Relaxed structures: amorphous La59Al22Ti11Nb8 oxide

A learned potential made each cell by melting and quenching, and DFT then relaxed it at 0 K.

A cell of the glass, with its volume free (Al8La23Nb3O62Ti4), relaxed in r2SCAN+rVV10:
100
Lattice="11.3199 0 0 0 11.3199 0 0 0 11.3199" pbc="T T T"
O 9.247 4.752 0.086
O 2.366 2.719 0.216
Al 2.297 4.497 0.189
La 4.835 2.506 0.306
O 6.329 4.303 0.324
O 10.751 2.175 0.421
O 7.103 8.793 0.379
O 9.434 7.416 0.607
La 8.587 0.952 0.757
O 0.935 10.708 0.918
O 6.018 0.346 1.19
O 3.942 9.949 1.221
O 0.986 7.948 1.303
O 9.333 10.012 1.338
O 2.274 5.374 1.701
O 5.654 6.515 1.734
La 10.831 5.963 1.844
La 3.506 7.842 1.918
La 0.965 1.918 2.158
O 7.873 2.191 2.481
O 4.438 3.652 2.49
La 7.658 8.194 2.503
Nb 4.863 11.04 2.508
La 7.033 4.337 2.613
O 3.399 0.89 2.721
O 11.257 3.881 2.89
La 11.131 9.678 2.927
Al 3.252 4.813 3.044
O 8.58 5.993 3.13
O 5.224 9.288 3.356
O 10.816 0.639 3.583
O 1.89 8.867 3.8
O 3.43 6.369 3.929
O 8.071 10.242 3.928
O 9.654 8.179 4.042
O 5.741 0.613 4.127
O 0.661 6.3 4.139
O 2.314 3.847 4.23
Al 0.702 4.533 4.336
La 8.249 1.305 4.536
La 4.091 2.286 4.653
O 5.701 4.411 4.687
O 8.131 3.688 4.923
Ti 2.049 7.555 4.969
Al 11.137 0.544 5.332
La 9.412 5.943 5.355
La 5.261 6.531 5.412
O 7.078 8.099 5.43
Nb 8.778 9.31 5.452
O 1.421 1.111 5.658
O 11.048 4.35 5.748
La 5.455 10.014 5.657
O 10.584 10.198 5.673
O 3.71 8.246 5.809
O 9.975 1.532 6.163
Ti 6.83 3.811 6.187
O 4.068 0.434 6.319
O 1.246 7.687 6.607
O 7.852 10.606 6.601
O 4.994 3.148 6.694
O 9.3 7.969 6.795
Al 2.428 0.477 6.946
O 7.333 5.381 6.962
O 7.436 2.388 7.289
La 0.284 2.925 7.446
O 4.703 6.384 7.67
O 2.051 10.296 7.731
La 11.18 9.084 7.879
O 2.544 1.922 8.056
La 7.124 7.662 8.129
La 5.41 1.294 8.179
La 3.216 8.213 8.238
O 5.403 9.37 8.179
La 3.707 4.379 8.333
O 1.442 4.888 8.345
La 9.04 0.792 8.408
O 11.292 0.595 8.492
O 10.003 3.039 9.196
O 10.045 5.837 9.168
O 5.337 3.185 9.377
Al 0.445 5.88 9.372
La 7.634 3.923 9.492
O 8.836 8.054 9.519
O 1.042 7.531 9.625
La 1.825 0.685 10.013
O 4.251 0.669 10.114
O 7.128 6.243 10.137
O 8.053 10.602 10.056
O 7.578 1.805 10.216
O 10.764 9.698 10.211
O 2.52 9.634 10.279
Al 8.994 6.452 10.485
La 5.358 9.931 10.633
Al 10.495 3.639 10.788
O 3.821 4.994 10.764
O 4.569 7.584 10.781
O 0.614 4.824 10.91
Ti 8.791 9.235 10.991
Nb 0.961 9.107 11.128
Ti 5.521 6.047 11.275

A cell of the glass, with its volume free (Al9La22Nb3O62Ti4), relaxed in r2SCAN+rVV10:
100
Lattice="11.378 0 0 0 11.378 0 0 0 11.378" pbc="T T T"
O 5.167 4.418 0.532
O 4.17 7.441 0.521
O 1.55 1.451 0.634
La 6.887 6.497 0.575
La 10.407 9.125 0.602
Al 0.892 3.038 0.826
O 11.002 6.593 0.775
O 1.246 9.791 0.819
O 2.148 4.257 0.991
La 1.969 6.709 1.235
O 3.785 11.085 1.227
O 9.15 2.302 1.286
Al 2.022 11.289 1.319
O 6.288 1.305 1.539
O 6.766 8.763 1.485
O 8.726 10.861 1.836
Ti 7.591 2.258 2.301
Ti 4.975 4.356 2.324
O 8.307 5.853 2.324
O 3.831 2.849 2.51
O 0.333 3.137 2.532
O 5.736 6.152 2.552
O 9.345 8.411 2.734
O 6.687 3.702 2.95
Nb 7.735 9.6 2.852
Ti 2.216 3.961 3.032
O 1.767 0.179 3.094
O 3.538 5.299 3.065
La 10.371 5.311 3.24
O 1.212 5.577 3.248
O 2.21 8.205 3.157
La 4.74 8.244 3.229
La 10.573 0.985 3.27
La 4.583 0.709 3.451
O 6.18 10.322 3.601
O 8.223 1.581 3.804
O 11.192 10.051 3.828
Nb 7.196 5.944 3.888
Nb 1.759 9.779 4.047
O 7.019 7.762 4.188
Al 10.036 8.811 4.319
O 3.638 10.15 4.407
O 2.09 3.191 4.769
O 8.615 5.013 4.815
O 8.692 9.88 4.84
O 5.913 4.973 4.945
O 10.627 7.309 4.924
O 10.745 1.899 5.296
O 4.086 7.465 5.398
O 5.162 1.643 5.533
La 1.749 6.552 5.452
La 7.243 2.959 5.586
O 11.331 4.777 5.584
Al 0.535 3.152 5.656
O 1.618 9.149 5.77
Al 8.057 10.417 6.418
La 3.48 2.811 6.803
La 9.694 6.038 6.816
La 3.891 9.324 6.752
O 7.944 0.787 6.856
La 5.29 6.018 6.867
O 6.426 9.914 6.958
O 3.027 5.124 7.098
O 7.541 6.766 7.202
O 3.18 0.294 7.326
O 0.908 2.809 7.359
O 8.761 3.613 7.364
O 5.709 3.573 7.459
O 0.829 6.874 7.579
O 9.183 9.741 7.631
La 10.05 1.659 7.721
La 5.674 0.583 7.959
O 4.782 7.854 8.483
O 0.237 11.251 8.508
Al 2.027 11.146 8.612
O 2.316 9.343 8.726
La 1.169 4.676 8.772
La 7.176 8.358 8.785
Al 1.218 7.927 8.935
Al 10.38 10.003 8.909
O 10.325 5.575 9.115
La 7.258 3.821 9.161
O 3.197 3.639 9.573
O 11.133 8.589 9.611
O 6.373 5.967 9.699
O 6.053 10.31 9.843
O 3.098 0.279 9.935
O 6.03 1.834 9.88
O 8.907 2.113 9.888
La 4.117 5.806 10.028
O 1.946 6.764 10.082
O 9.389 10.471 10.303
O 8.748 7.469 10.747
La 3.957 9.575 10.72
Ti 9.883 6.068 10.764
O 11.215 3.551 10.925
La 7.582 0.306 11.042
La 3.938 2.13 11.2
Al 9.56 3.108 11.156
O 8.684 4.671 11.176

A cell of the glass, with its volume free (Al8La23Nb3O64Ti5), relaxed in r2SCAN+rVV10:
103
Lattice="11.4996 0 0 0 11.4996 0 0 0 11.4996" pbc="T T T"
La 6.213 4.723 0.213
La 0.301 5.152 0.299
O 6.595 11.388 0.258
O 2.009 3.113 0.624
Al 0.929 8.917 0.61
O 5.442 8.915 0.712
O 11.182 10.123 0.75
O 8.836 1.745 0.847
O 2.7 9.151 0.755
Ti 10.294 0.34 0.953
Ti 3.714 2.503 0.999
O 5.757 2.317 1.05
La 7.608 8.966 1.111
Al 7.198 1.201 1.233
La 4.439 10.808 1.381
O 4.32 4.319 1.753
O 8.936 10.83 1.916
O 10.82 4.022 2.049
O 11.213 1.01 2.324
O 0.921 8.186 2.297
O 7.492 4.324 2.444
Al 2.676 8.392 2.393
O 6.676 7.142 2.499
O 3.471 1.605 2.558
O 1.672 5.073 2.631
O 3.674 7.023 2.717
Al 3.37 5.326 2.855
O 9.428 6.67 2.946
O 7.194 1.232 2.997
La 1.257 2.73 2.96
O 6.223 10.179 2.987
La 9.339 2.638 3.178
Ti 7.813 5.982 3.235
O 3.39 9.632 3.421
La 10.864 9.773 3.359
La 5.677 3.042 3.636
Nb 7.773 10.978 3.931
O 8.593 9.24 4.004
La 11.347 5.852 4.052
La 5.379 8.166 4.181
O 9.363 0.44 4.485
O 3.833 4.644 4.458
O 11.232 3.302 4.816
O 7.298 5.967 5.006
O 11.189 8.062 4.994
O 0.839 10.651 4.958
La 3.207 11.484 4.959
O 8.036 3.097 5.129
O 4.87 1.611 5.16
O 2.03 1.97 5.237
O 7.036 11.097 5.612
Al 3.153 5.533 5.844
O 1.448 5.871 5.835
O 3.924 7.123 5.847
O 9.776 5.55 5.928
La 9.029 7.942 6.028
Ti 0.598 2.451 6.199
O 6.574 8.375 6.179
Ti 8.209 4.444 6.328
La 1.681 8.249 6.324
Al 11.356 10.89 6.391
La 8.53 1.151 6.778
O 3.697 10.053 6.753
O 11.096 1.058 6.874
O 9.845 10.12 6.901
O 6.466 4.248 6.992
La 4.557 2.65 7.122
O 3.7 4.925 7.421
La 5.81 6.447 7.414
O 1.128 3.346 7.646
O 9.168 3.478 7.637
La 6.008 10.104 7.601
O 0.968 10.23 7.597
O 6.167 1.052 7.859
O 8.262 6.485 7.946
La 11.073 5.136 7.993
O 2.983 0.899 8.088
O 0.191 7.402 8.082
Nb 2.735 10.597 8.611
O 2.639 8.434 8.863
O 8.894 0.54 8.976
O 6.4 8.175 9.023
Al 3.456 4.898 9.205
La 10.57 10.455 9.341
Al 1.34 7.37 9.402
O 4.455 10.407 9.501
O 1.947 5.713 9.65
O 3.775 3.223 9.654
O 4.829 5.803 9.839
Nb 8.418 7.123 9.761
La 1.597 2.02 9.936
La 9.272 2.598 10.044
O 1.553 10.981 9.989
La 5.641 1.312 10.056
O 11.371 3.676 10.125
O 9.805 5.937 10.164
O 9.037 8.82 10.202
O 7.052 3.205 10.331
La 4.508 8.064 10.43
O 10.895 0.915 10.806
O 0.625 7.691 10.949
O 7.329 6.764 11.233
O 3.639 1.066 11.375

A cell of the glass, with its volume free (Al9La22Nb3O62Ti4), relaxed in r2SCAN+rVV10:
100
Lattice="11.3351 0 0 0 11.3351 0 0 0 11.3351" pbc="T T T"
O 10.557 0.669 0.134
O 1.459 3.657 0.167
O 10.488 5.384 0.219
O 3.769 6.46 0.449
O 6.707 5.543 0.593
O 1.367 7.756 0.779
O 8.628 3.276 0.933
Al 10.907 8.502 1.198
O 4.939 0.002 1.303
O 9.335 9.447 1.317
Al 4.176 9.757 1.422
O 8.283 0.484 1.545
O 0.372 10.097 1.595
O 6.204 2.517 1.766
Ti 10.161 0.044 1.883
La 1.023 5.482 1.947
La 8.77 5.551 1.882
Al 7.92 2.122 2.036
O 5.312 8.532 1.96
La 4.943 4.757 2.059
Al 4.874 1.449 2.29
O 3.546 2.599 2.362
O 10.699 7.213 2.397
La 7.316 9.75 2.489
O 11.146 1.159 2.9
O 3.336 9.708 2.978
O 10.65 4.638 3.114
O 7.908 7.473 3.306
O 5.092 6.637 3.636
Al 4.504 8.397 3.622
O 8.343 2.271 3.707
O 9.371 10.587 3.674
La 1.322 10.758 3.68
O 7.252 4.938 3.821
O 2.48 5.145 3.909
O 5.175 1.074 3.995
Ti 6.874 6.556 4.492
La 2.96 2.682 4.614
O 4.779 4.227 4.651
O 3.163 7.671 4.695
O 0.614 8.955 4.727
O 5.717 9.208 4.673
La 10.305 3.077 4.804
La 10.247 7.163 4.789
La 6.607 2.739 5.098
Nb 3.84 5.841 5.119
O 2.473 0.506 5.397
Ti 9.236 10.834 5.44
Al 1.84 8.221 5.701
La 4.645 11.037 5.828
O 8.081 6.812 5.893
O 1.123 3.057 6.002
O 10.459 0.707 6.099
O 10.326 5.096 6.085
O 9.471 9.151 6.101
O 5.471 6.599 6.171
O 7.615 11.324 6.17
O 8.353 3.102 6.524
O 4.575 2.096 6.619
O 0.815 7.155 6.598
O 2.76 9.339 6.688
O 3.305 5.523 6.895
La 7.108 8.714 7.082
La 1.204 1.12 7.464
La 0.879 4.926 7.526
La 8.441 5.22 7.685
Al 5.011 6.146 7.902
La 8.943 1.534 8.057
Al 4.408 3.023 8.093
La 10.819 8.699 8.114
O 5.156 9.77 8.131
O 5.444 4.438 8.251
Ti 3.322 9.286 8.386
O 11.105 2.601 8.607
O 6.588 6.817 8.607
O 2.685 3.2 8.719
O 10.309 6.244 8.713
O 8.61 9.09 8.677
O 11.134 10.907 8.848
O 2.93 11.026 8.784
O 3.98 7.303 9.04
O 1.754 8.723 9.348
O 8.587 3.559 9.36
O 4.857 2.125 9.545
O 7.42 0.904 9.774
O 1.343 6.089 9.974
La 5.212 11.285 10.125
Al 10.934 6.505 10.313
La 8.768 10.373 10.541
La 6.688 3.353 10.577
Nb 2.949 2.916 10.655
Nb 2.554 7.366 10.701
O 10.603 8.202 10.73
La 1.253 10.709 10.709
La 5.898 7.476 10.807
La 10.507 3.041 10.857
O 2.764 1.129 11.092
O 3.607 9.289 11.141
O 6.716 9.574 11.188
O 4.347 3.916 11.304

A cell of the glass, with its volume free (Al8La23Nb3O62Ti4), relaxed in r2SCAN+rVV10:
100
Lattice="11.3974 0 0 0 11.3974 0 0 0 11.3974" pbc="T T T"
O 9.765 2.656 0.077
O 2.051 10.501 0.337
O 4.798 10.552 0.305
O 10.136 11.267 0.53
O 7.16 5.607 0.554
O 3.484 1.637 0.696
La 5.929 1.312 0.756
O 5.24 7.821 0.809
O 11.184 7.833 0.814
Al 6.056 9.422 0.76
La 0.83 2.818 0.902
O 11.253 5.065 0.99
O 4.362 5.16 1.014
Ti 2.949 0.169 1.636
Nb 5.855 6.156 1.692
O 7.825 2.755 2.078
La 9.269 4.714 2.099
O 2.494 8.421 2.053
La 0.359 9.83 2.131
O 1.38 0.793 2.221
O 9.36 9.121 2.247
O 6.73 10.096 2.277
La 1.448 6.291 2.416
O 1.917 3.943 2.519
La 9.41 0.95 2.756
O 10.606 2.878 2.82
O 6.117 4.827 3.05
O 6.904 7.332 3
O 5.502 2.098 3.077
O 3.932 11.034 3.096
Nb 7.978 8.968 3.378
La 3.887 3.783 3.591
Ti 7.029 3.106 3.732
O 10.767 5.786 3.726
O 0.568 8.25 3.932
O 10.907 11.112 3.959
O 4.355 6.506 4.2
La 3.373 9.011 4.182
O 8.251 4.456 4.431
La 5.924 0.128 4.454
O 7.902 1.724 4.596
O 8.105 10.399 4.564
La 0.514 3.565 4.675
Ti 10.662 7.306 4.721
O 2.039 5.357 4.852
O 8.815 7.829 4.883
O 2.755 2.568 5.192
La 6.526 6.018 5.154
O 5.406 9.406 5.28
O 5.938 3.619 5.439
Al 0.281 11.321 5.521
Al 3.269 6.278 5.617
O 2.049 10.958 5.593
Al 2.836 1.056 6.08
O 0.029 1.595 6.059
O 4.584 0.75 6.247
O 2.938 7.889 6.243
O 11.184 7.231 6.419
La 8.608 3.068 6.564
O 10.653 4.196 6.694
O 11.092 10.163 6.699
O 4.335 5.461 6.8
La 8.9 9.749 6.924
La 4.793 2.961 7.393
La 4.944 9.946 7.544
La 1.292 8.705 7.682
O 7.11 10.956 7.72
O 2.575 1.657 7.761
O 6.928 2.423 8.118
La 0.502 2.793 8.144
O 8.014 5.028 8.066
La 10.119 6.074 8.108
O 5.474 7.758 8.211
Al 4.381 6.4 8.292
O 8.715 8.088 8.487
O 9.658 2.328 8.762
Al 6.827 0.827 8.893
O 2.769 6.692 8.868
O 2.976 9.803 8.983
O 5.102 0.709 9.183
O 9.775 10.893 9.22
O 0.427 4.949 9.486
O 0.049 7.754 9.546
O 5.183 5.429 9.556
La 7.09 7.027 9.738
La 2.935 0.555 9.877
Al 2.071 5.428 9.863
O 0.487 1.412 10.146
La 7.971 3.635 10.083
O 2.968 3.92 10.076
Nb 9.972 1.039 10.335
O 7.757 1.091 10.399
O 9.425 6.153 10.57
La 9.617 9.125 10.694
Al 4.526 4.345 10.81
O 5.784 3.158 10.904
Ti 11.214 6.432 11.042
O 7.329 9.021 11.024
La 3.054 8.47 11.157
O 1.877 6.346 11.35

A cell of the glass, with its volume free (Al9La22Nb3O62Ti4), relaxed in r2SCAN+rVV10:
100
Lattice="11.3881 0 0 0 11.3881 0 0 0 11.3881" pbc="T T T"
O 5.729 3.506 0.145
O 11.02 10.485 0.13
O 2.492 6.661 0.24
Al 6.453 7.14 0.183
O 5.181 0.773 0.275
La 3.614 4.679 0.328
La 0.579 7.946 0.277
O 9.285 3.596 0.816
O 9.025 8.972 0.765
O 9.216 0.653 1.113
O 7.303 5.861 1.069
O 6.021 8.516 1.188
O 2.246 9.577 1.161
O 2.412 0.849 1.31
La 6.873 10.768 1.424
O 11.276 5.921 1.495
Al 4.12 1.005 1.64
O 1.619 4.003 1.602
Nb 10.138 10.158 1.986
La 3.868 7.879 2.072
Ti 8.894 2.522 2.266
O 4.426 5.593 2.406
La 6.119 4.026 2.481
La 9.179 6.217 2.472
O 4.275 2.454 2.564
O 10.805 8.506 2.668
Ti 2.263 10.601 2.685
O 4.316 10.96 2.691
O 7.294 1.683 2.761
O 0.323 11.023 2.774
La 1.105 2.076 2.865
Ti 1.077 5.374 2.864
O 8.652 10.323 3.158
O 8.354 4.115 3.306
O 10.181 2.039 3.428
O 2.108 6.662 3.488
O 2.29 9.203 3.78
O 11.084 5.759 4.181
O 4.828 7.986 4.214
O 2.407 0.76 4.339
O 1.468 3.975 4.259
O 8.429 6.831 4.513
La 4.746 1.618 4.727
O 5.482 3.897 4.806
La 0.296 8.208 4.886
La 7.029 8.484 4.918
La 8.649 0.731 4.952
La 4.041 5.688 5.119
O 6.572 11.127 5.217
La 3.783 9.486 5.636
La 7.667 4.819 5.742
Nb 0.37 4.651 5.775
O 6.013 6.471 6.011
O 9.682 9.387 6.153
O 1.481 9.901 6.162
O 8.177 2.568 6.291
O 1.637 5.752 6.463
O 4.49 0.116 6.561
O 10.368 0.634 6.623
La 1.45 0.865 6.607
O 10.077 5.069 6.612
O 0.406 3.019 6.725
O 6.026 9.107 7
Al 6.225 10.869 7.007
O 3.422 2.415 7.072
O 0.337 7.866 7.501
O 3.14 8.214 7.5
O 7.97 11.116 7.58
Nb 9.861 10.402 7.706
La 9.708 2.614 7.921
O 4.102 5.194 7.854
Ti 1.473 9.179 7.941
Al 4.205 1.026 8.123
O 7.57 5.529 8.17
La 5.763 7.008 8.271
Al 3.487 3.627 8.386
La 9.749 6.603 8.448
O 0.257 10.658 8.399
O 2.732 0.144 8.547
O 5.814 0.33 8.591
La 2.231 6.471 8.925
O 9.458 9.038 9.078
Al 7.533 0.382 9.28
O 9.398 0.544 9.404
O 4.369 2.408 9.388
O 9.733 4.338 9.471
O 2.247 4.164 9.583
O 1.737 8.876 9.766
O 7.279 2.068 9.88
O 0.069 6.376 9.967
O 7.585 7.515 10.228
La 7.616 4.483 10.442
Al 5.638 2.051 10.548
Al 8.408 9.044 10.494
O 7.417 10.487 10.515
O 5.206 6.32 10.612
La 1.778 11.231 10.612
O 0.125 1.737 10.789
Al 10.175 0.628 11.002
La 0.052 4.148 11.044
